Relaxed point defects in Rb3BiBr6 (Pnma)

Each is one defect in a periodic cell, named by the atoms that it adds and removes. Nearby atoms may have rearranged, and its site needn't be the most stable one. Unless it was free, the lattice is the bulk crystal's, which may come from another functional.

Bi in place of one Br atom (Bi17Br95Rb48, charge -1, atomic moments summing to 0.7 μB), loosely relaxed in r2SCAN+rVV10:
160
Lattice="-13.1658 0 8.3971 -13.1658 0 -8.3971 0 -26.7087 0" pbc="T T T"
Bi -13.157 -26.701 -8.389
Rb -13.045 -22.483 -7.803
Rb -13.003 -17.552 -7.747
Br -14.87 -6.685 -7.149
Br -14.733 -11.509 -6.941
Br -14.698 -1.806 -6.848
Br -12.226 -25.391 -5.976
Br -16.133 -22.187 -5.976
Br -16.121 -17.94 -5.985
Br -12.19 -14.596 -6.01
Br -11.697 -8.8 -5.96
Br -11.73 -4.491 -5.908
Br -12.754 -20.048 -5.417
Rb -15.48 -25.473 -4.716
Rb -15.419 -14.519 -4.699
Rb -15.143 -9.176 -4.67
Rb -15.214 -4.254 -4.735
Br -8.856 -15.088 -4.255
Br -17.494 -11.661 -4.251
Bi -19.747 -26.689 -4.189
Bi -6.579 -26.705 -4.196
Br -8.854 -25.038 -4.239
Bi -15.359 -20.043 -4.184
Bi -19.728 -13.364 -4.197
Bi -6.645 -13.352 -4.165
Bi -10.947 -6.681 -4.206
Br -17.477 -1.662 -4.139
Rb -10.847 -1.257 -3.695
Rb -11.107 -22.442 -3.641
Rb -11.126 -17.611 -3.63
Rb -10.927 -12.166 -3.614
Rb -6.679 -4.192 -3.59
Rb -6.805 -9.16 -3.489
Rb -19.856 -9.13 -3.467
Rb -19.852 -4.179 -3.522
Br -4.866 -20.066 -2.98
Br -17.982 -20.043 -3.02
Br -13.565 -6.655 -2.985
Br -18.154 -15.239 -2.779
Br -18.196 -24.872 -2.668
Br -5.042 -24.888 -2.667
Br -5.016 -15.16 -2.692
Br -14.172 -11.949 -2.578
Br -14.589 -22.19 -2.459
Br -14.586 -17.93 -2.498
Br -10.221 -8.732 -2.357
Br -10.169 -4.559 -2.414
Br -14.099 -1.308 -2.416
Br -21.186 -22.19 -1.753
Br -8.023 -22.218 -1.768
Br -21.211 -17.944 -1.805
Br -20.688 -1.259 -1.764
Br -7.513 -1.301 -1.774
Br -8.018 -17.9 -1.729
Br -20.565 -12.116 -1.725
Br -7.623 -12.125 -1.71
Br -16.83 -8.78 -1.708
Br -3.636 -8.795 -1.684
Br -16.763 -4.543 -1.746
Br -3.541 -4.523 -1.735
Br -11.537 -15.119 -1.571
Br -11.617 -24.897 -1.537
Br -11.408 -20.031 -1.19
Br -20.163 -6.641 -1.156
Br -6.902 -6.581 -1.212
Rb -17.22 -12.328 -0.697
Rb -4.502 -22.455 -0.561
Rb -17.684 -22.421 -0.568
Rb -17.757 -17.626 -0.561
Rb -4.534 -17.603 -0.559
Rb -4.279 -12.228 -0.562
Rb -13.439 -9.149 -0.643
Rb -13.282 -4.224 -0.602
Rb -17.428 -1.224 -0.507
Rb -4.251 -1.226 -0.508
Br -24.066 -11.645 -0.167
Bi -21.975 -20.032 -0.061
Br -15.431 -25.025 0.031
Br -2.269 -25.041 0.042
Bi -8.784 -20.073 -0.048
Br -15.619 -15.225 0.039
Br -24.052 -1.669 -0.014
Br -10.896 -1.683 -0.044
Bi -13.164 0.002 -0.002
Br -2.237 -15.064 0.062
Bi -12.993 -13.232 0.05
Bi -17.558 -6.642 0.083
Bi -4.312 -6.628 0.088
Bi -10.745 -11.574 0.325
Rb -22.072 -25.458 0.532
Rb -8.906 -25.492 0.522
Rb -13.048 -22.493 0.614
Rb -13.148 -17.497 0.571
Rb -8.929 -14.866 0.586
Rb -22.098 -14.509 0.563
Rb -21.79 -9.119 0.554
Rb -8.396 -8.923 0.626
Rb -21.858 -4.281 0.599
Rb -8.636 -4.246 0.579
Br -6.171 -20.06 1.182
Br -19.383 -20.047 1.202
Br -14.933 -6.654 1.243
Br -14.712 -1.809 1.533
Br -14.761 -11.516 1.575
Br -9.56 -22.19 1.742
Br -5.67 -14.659 1.733
Br -18.317 -4.453 1.739
Br -18.807 -25.415 1.782
Br -5.647 -25.409 1.778
Br -22.744 -22.159 1.756
Br -9.537 -18.066 1.841
Br -22.717 -17.924 1.754
Br -18.882 -14.588 1.814
Br -5.119 -4.471 1.77
Br -18.355 -8.679 1.876
Br -5.095 -8.671 1.885
Br -12.222 -25.411 2.416
Br -16.178 -22.184 2.431
Br -11.649 -8.734 2.353
Br -16.208 -17.993 2.492
Br -11.725 -4.494 2.466
Br -12.362 -14.972 2.643
Br -21.402 -11.522 2.743
Br -21.281 -1.814 2.662
Br -8.13 -1.809 2.693
Br -8.038 -11.41 2.818
Br -12.828 -20.039 2.961
Br -21.499 -6.677 3.028
Br -8.301 -6.597 3.083
Rb -15.619 -14.493 3.421
Rb -19.638 -22.499 3.562
Rb -6.457 -22.486 3.569
Rb -19.614 -17.566 3.573
Rb -6.438 -17.586 3.55
Rb -15.473 -25.455 3.698
Rb -15.289 -9.092 3.676
Rb -15.197 -4.238 3.663
Br -8.85 -25.012 4.161
Br -8.823 -15.069 4.162
Bi -10.954 -6.662 4.167
Bi -15.406 -20.075 4.251
Br -17.582 -11.607 4.291
Br -17.463 -1.664 4.254
Rb -10.965 -12.285 4.489
Rb -11.117 -22.417 4.742
Rb -11.254 -17.556 4.692
Rb -10.832 -1.218 4.755
Br -13.566 -6.684 5.394
Br -14.598 -22.283 5.911
Br -14.156 -12.082 5.942
Br -10.199 -8.788 5.935
Br -10.209 -4.538 5.995
Br -14.09 -1.305 5.993
Br -14.639 -18.028 6.052
Br -11.611 -24.892 6.856
Br -11.591 -15.19 6.902
Br -11.425 -20.02 7.174
Rb -13.295 -9.149 7.75
Rb -13.27 -4.224 7.803
Bi -13.165 -13.34 8.349

Bi in place of one Rb atom (Bi17Br96Rb47, charge +2), loosely relaxed in r2SCAN+rVV10:
160
Lattice="-13.1658 0 8.3971 -13.1658 0 -8.3971 0 -26.7087 0" pbc="T T T"
Rb -13.061 -17.577 -7.886
Bi -13.544 -22.578 -7.769
Br -14.882 -6.635 -7.205
Br -14.728 -11.545 -6.877
Br -14.611 -1.543 -6.808
Br -15.977 -22.196 -6.174
Br -16.066 -17.932 -5.982
Br -12.241 -14.703 -6.004
Br -11.736 -8.765 -6.003
Br -11.7 -4.434 -5.963
Br -12.629 -24.637 -5.898
Br -12.762 -20.316 -5.713
Rb -15.511 -14.476 -4.838
Rb -15.255 -9.068 -4.777
Rb -15.139 -4.193 -4.795
Br -8.866 -25.117 -4.389
Bi -10.967 -6.671 -4.271
Bi -15.31 -20.003 -4.2
Br -8.871 -15.069 -4.237
Br -17.527 -11.646 -4.216
Br -17.376 -1.566 -4.094
Bi -19.727 -0.024 -4.135
Rb -15.442 -25.32 -3.987
Rb -11.124 -17.638 -3.737
Rb -10.863 -12.174 -3.654
Rb -11.027 -22.463 -3.629
Rb -19.921 -9.174 -3.568
Rb -6.747 -9.154 -3.573
Rb -19.774 -4.278 -3.621
Rb -6.667 -4.267 -3.586
Rb -10.677 -1.358 -3.568
Br -17.896 -20.088 -3.08
Br -4.868 -19.945 -3.052
Br -13.569 -6.678 -3.035
Br -18.143 -15.177 -2.746
Br -5.038 -15.21 -2.717
Br -4.981 -24.948 -2.642
Br -14.553 -22.176 -2.497
Br -14.504 -17.991 -2.497
Br -10.22 -8.78 -2.477
Br -18.47 -24.852 -2.428
Br -14.151 -12.142 -2.418
Br -10.185 -4.594 -2.396
Br -13.957 -1.399 -2.395
Br -21.254 -18.143 -1.902
Br -8.043 -22.148 -1.828
Br -20.704 -12.109 -1.807
Br -7.545 -12.099 -1.801
Br -16.809 -8.846 -1.759
Br -3.61 -8.793 -1.754
Br -16.723 -4.607 -1.83
Br -3.53 -4.532 -1.754
Br -20.635 -1.451 -1.819
Br -7.548 -1.309 -1.784
Br -21.163 -22.228 -1.704
Br -8.036 -17.893 -1.735
Br -11.561 -24.961 -1.554
Br -11.615 -15.239 -1.537
Br -11.407 -20.033 -1.234
Br -20.158 -6.685 -1.234
Br -6.945 -6.686 -1.203
Br -24.707 -20.341 -0.983
Rb -13.334 -9.192 -0.668
Rb -17.854 -17.575 -0.598
Rb -17.417 -12.234 -0.593
Rb -4.265 -12.164 -0.569
Rb -13.276 -4.291 -0.621
Rb -4.878 -22.475 -0.532
Rb -17.537 -22.375 -0.459
Rb -4.564 -17.596 -0.531
Rb -17.45 -1.446 -0.37
Rb -4.455 -1.437 -0.231
Br -15.413 -25.085 -0.149
Br -2.162 -24.696 -0.144
Bi -8.8 -20.019 -0.058
Br -10.953 -11.686 -0.053
Bi -26.227 -26.575 0.05
Bi -21.984 -20.124 0.03
Br -2.272 -15.062 0.009
Bi -13.181 -13.417 -0.007
Br -24.101 -11.644 -0.03
Bi -17.551 -6.71 0
Bi -4.335 -6.676 0.032
Br -23.941 -1.342 0.041
Bi -13.115 -0.03 0.009
Rb -21.692 -25.27 0.086
Br -15.411 -15.188 0.052
Br -10.852 -1.695 0.169
Rb -8.836 -25.512 0.539
Rb -8.934 -14.56 0.542
Rb -8.664 -9.095 0.537
Rb -21.821 -4.28 0.515
Rb -13.007 -22.503 0.598
Rb -12.952 -17.595 0.65
Rb -22.116 -14.484 0.588
Rb -21.8 -9.092 0.557
Rb -8.646 -4.357 0.573
Br -19.36 -20.036 1.202
Br -14.929 -6.747 1.155
Br -6.214 -20.031 1.269
Br -14.748 -11.611 1.514
Br -14.624 -1.819 1.627
Br -9.548 -22.234 1.683
Br -22.762 -17.917 1.677
Br -18.825 -14.699 1.749
Br -5.653 -14.671 1.731
Br -18.322 -4.505 1.675
Br -5.079 -4.466 1.719
Br -18.696 -25.472 1.797
Br -9.576 -17.979 1.785
Br -18.325 -8.764 1.784
Br -5.148 -8.733 1.795
Br -5.569 -25.287 1.897
Br -22.564 -22.205 1.857
Br -16.135 -18.064 2.303
Br -12.286 -25.346 2.421
Br -12.215 -14.686 2.421
Br -11.745 -8.788 2.431
Br -11.773 -4.609 2.418
Br -7.85 -1.814 2.508
Br -16.029 -22.218 2.645
Br -8.165 -11.564 2.643
Br -21.324 -11.556 2.665
Br -21.188 -1.894 2.658
Br -21.506 -6.666 2.982
Br -8.347 -6.695 3.02
Br -12.779 -20.08 3.074
Rb -15.576 -25.614 3.515
Rb -6.446 -17.539 3.55
Rb -19.546 -22.552 3.586
Rb -6.611 -22.508 3.636
Rb -19.715 -17.552 3.553
Rb -15.212 -9.137 3.638
Rb -15.345 -4.405 3.553
Rb -15.483 -14.539 3.661
Rb -10.958 -1.568 4.036
Bi -15.414 -19.853 4.234
Br -8.839 -15.096 4.156
Bi -19.762 -13.37 4.183
Bi -6.598 -13.364 4.159
Br -17.517 -11.667 4.225
Bi -10.972 -6.709 4.187
Bi -19.725 -0.048 4.196
Br -8.995 -25.229 4.313
Br -17.431 -1.725 4.356
Rb -10.94 -22.423 4.685
Rb -10.84 -12.176 4.75
Rb -11.114 -17.645 4.797
Br -13.578 -6.663 5.402
Br -14.619 -17.628 5.746
Br -10.238 -4.48 5.939
Br -14.121 -12.068 5.971
Br -10.219 -8.805 5.974
Br -13.918 -0.999 6.085
Br -14.897 -21.455 6.792
Br -11.59 -15.158 6.862
Br -11.731 -24.177 7.335
Rb -13.325 -9.138 7.756
Rb -13.265 -4.149 7.759
Bi -13.175 -13.352 8.385

Bi in place of one Rb atom (Bi17Br96Rb47, charge +1, atomic moments summing to 0.7 μB), relaxed in r2SCAN+rVV10:
160
Lattice="-13.1658 0 8.3971 -13.1658 0 -8.3971 0 -26.7087 0" pbc="T T T"
Bi -13.435 -22.724 -7.856
Rb -13.023 -17.587 -7.813
Br -14.883 -6.644 -7.202
Br -14.726 -11.537 -6.883
Br -14.596 -1.749 -6.858
Br -15.793 -22.133 -6.233
Br -12.626 -24.804 -5.983
Br -12.223 -14.657 -5.996
Br -11.731 -8.777 -5.994
Br -16.075 -17.884 -5.941
Br -11.707 -4.481 -5.944
Br -12.692 -20.003 -5.399
Rb -15.501 -14.498 -4.813
Rb -15.234 -9.078 -4.769
Rb -15.178 -4.223 -4.758
Br -8.935 -25.107 -4.475
Bi -10.958 -6.674 -4.262
Bi -15.257 -19.97 -4.176
Br -8.842 -15.054 -4.221
Br -17.512 -11.645 -4.204
Rb -15.498 -25.288 -4.113
Br -17.41 -1.567 -4.091
Bi -19.76 -0.006 -4.114
Rb -11.082 -22.467 -3.67
Rb -10.851 -12.164 -3.66
Rb -11.051 -17.619 -3.646
Rb -19.904 -9.162 -3.57
Rb -6.737 -9.143 -3.578
Rb -19.787 -4.252 -3.611
Rb -6.687 -4.239 -3.576
Rb -10.73 -1.339 -3.612
Br -17.926 -20.105 -3.072
Br -4.824 -20.005 -2.991
Br -13.562 -6.679 -3.017
Br -5.162 -24.824 -2.767
Br -18.153 -15.163 -2.712
Br -5.03 -15.186 -2.683
Br -14.559 -22.185 -2.494
Br -10.203 -8.793 -2.47
Br -18.474 -24.859 -2.419
Br -14.578 -17.96 -2.392
Br -14.138 -12.105 -2.425
Br -10.188 -4.596 -2.397
Br -13.992 -1.371 -2.415
Br -8.034 -22.189 -1.792
Br -21.157 -17.958 -1.812
Br -20.701 -12.095 -1.807
Br -7.535 -12.069 -1.788
Br -16.799 -8.821 -1.762
Br -16.743 -4.584 -1.793
Br -3.549 -4.56 -1.76
Br -20.676 -1.451 -1.796
Br -7.581 -1.275 -1.798
Br -21.186 -22.194 -1.694
Br -7.997 -17.926 -1.739
Br -3.604 -8.793 -1.749
Br -11.57 -24.946 -1.546
Br -11.617 -15.192 -1.526
Br -11.39 -20.045 -1.204
Br -20.151 -6.676 -1.222
Br -6.945 -6.681 -1.201
Rb -13.327 -9.169 -0.658
Rb -17.748 -17.626 -0.607
Rb -17.42 -12.212 -0.587
Rb -4.255 -12.169 -0.566
Rb -13.284 -4.255 -0.619
Rb -4.686 -22.517 -0.53
Rb -17.562 -22.361 -0.474
Rb -4.547 -17.608 -0.514
Rb -17.48 -1.375 -0.388
Br -2.561 -25.289 -0.266
Rb -4.471 -1.45 -0.233
Br -15.43 -25.075 -0.128
Br -10.939 -11.664 -0.052
Bi -0.099 -26.633 -0.049
Bi -8.777 -20.057 -0.049
Bi -21.971 -20.034 -0.009
Br -2.255 -15.053 0.02
Bi -13.181 -13.381 -0.001
Br -24.081 -11.649 -0.04
Bi -17.549 -6.693 0.021
Bi -4.334 -6.677 0.038
Br -24.038 -1.404 0.016
Bi -13.138 -0.014 0.001
Br -15.411 -15.129 0.068
Br -10.875 -1.695 0.131
Rb -21.832 -25.312 0.182
Rb -8.859 -25.494 0.547
Rb -8.924 -14.555 0.542
Rb -8.643 -9.098 0.533
Rb -21.85 -4.252 0.502
Rb -13.027 -22.501 0.61
Rb -22.085 -14.538 0.557
Rb -21.802 -9.09 0.553
Rb -8.647 -4.33 0.567
Rb -12.954 -17.579 0.664
Br -19.332 -20.013 1.209
Br -14.925 -6.713 1.177
Br -6.177 -20.08 1.252
Br -14.752 -11.57 1.513
Br -14.672 -1.808 1.589
Br -9.569 -22.217 1.722
Br -22.711 -17.876 1.727
Br -5.645 -14.668 1.744
Br -18.316 -4.517 1.71
Br -5.093 -4.501 1.74
Br -18.746 -25.464 1.764
Br -22.655 -22.112 1.801
Br -9.533 -17.962 1.775
Br -18.806 -14.671 1.775
Br -18.322 -8.776 1.776
Br -5.138 -8.755 1.791
Br -5.638 -25.267 1.953
Br -12.297 -25.369 2.415
Br -16.121 -18.013 2.382
Br -12.211 -14.644 2.421
Br -11.738 -8.79 2.414
Br -11.756 -4.577 2.428
Br -7.879 -1.809 2.52
Br -16.041 -22.217 2.612
Br -8.151 -11.555 2.65
Br -21.311 -11.554 2.662
Br -21.235 -1.917 2.654
Br -12.766 -20.044 3.045
Br -21.505 -6.661 2.977
Br -8.335 -6.691 3.006
Rb -19.639 -22.487 3.536
Rb -15.584 -25.579 3.627
Rb -19.638 -17.566 3.569
Rb -6.418 -17.573 3.566
Rb -15.212 -9.115 3.644
Rb -15.305 -4.332 3.591
Rb -6.64 -22.485 3.665
Rb -15.482 -14.562 3.671
Br -8.831 -15.073 4.141
Bi -19.749 -13.361 4.193
Bi -6.585 -13.367 4.168
Br -17.501 -11.656 4.234
Bi -10.963 -6.702 4.165
Rb -10.905 -1.526 4.162
Bi -19.783 -0.018 4.157
Br -9.008 -25.198 4.317
Bi -15.375 -19.92 4.273
Br -17.486 -1.69 4.359
Rb -11.013 -22.396 4.723
Rb -10.833 -12.173 4.748
Rb -11.059 -17.634 4.787
Br -13.563 -6.665 5.396
Br -14.604 -17.731 5.86
Br -10.201 -4.522 5.923
Br -13.906 -1.198 5.944
Br -14.111 -12.06 5.965
Br -10.209 -8.803 5.957
Br -14.661 -21.885 6.419
Br -11.597 -15.156 6.858
Br -11.729 -24.358 7.218
Br -11.401 -20.07 7.219
Rb -13.313 -9.139 7.757
Rb -13.219 -4.171 7.76
Bi -13.164 -13.354 8.386
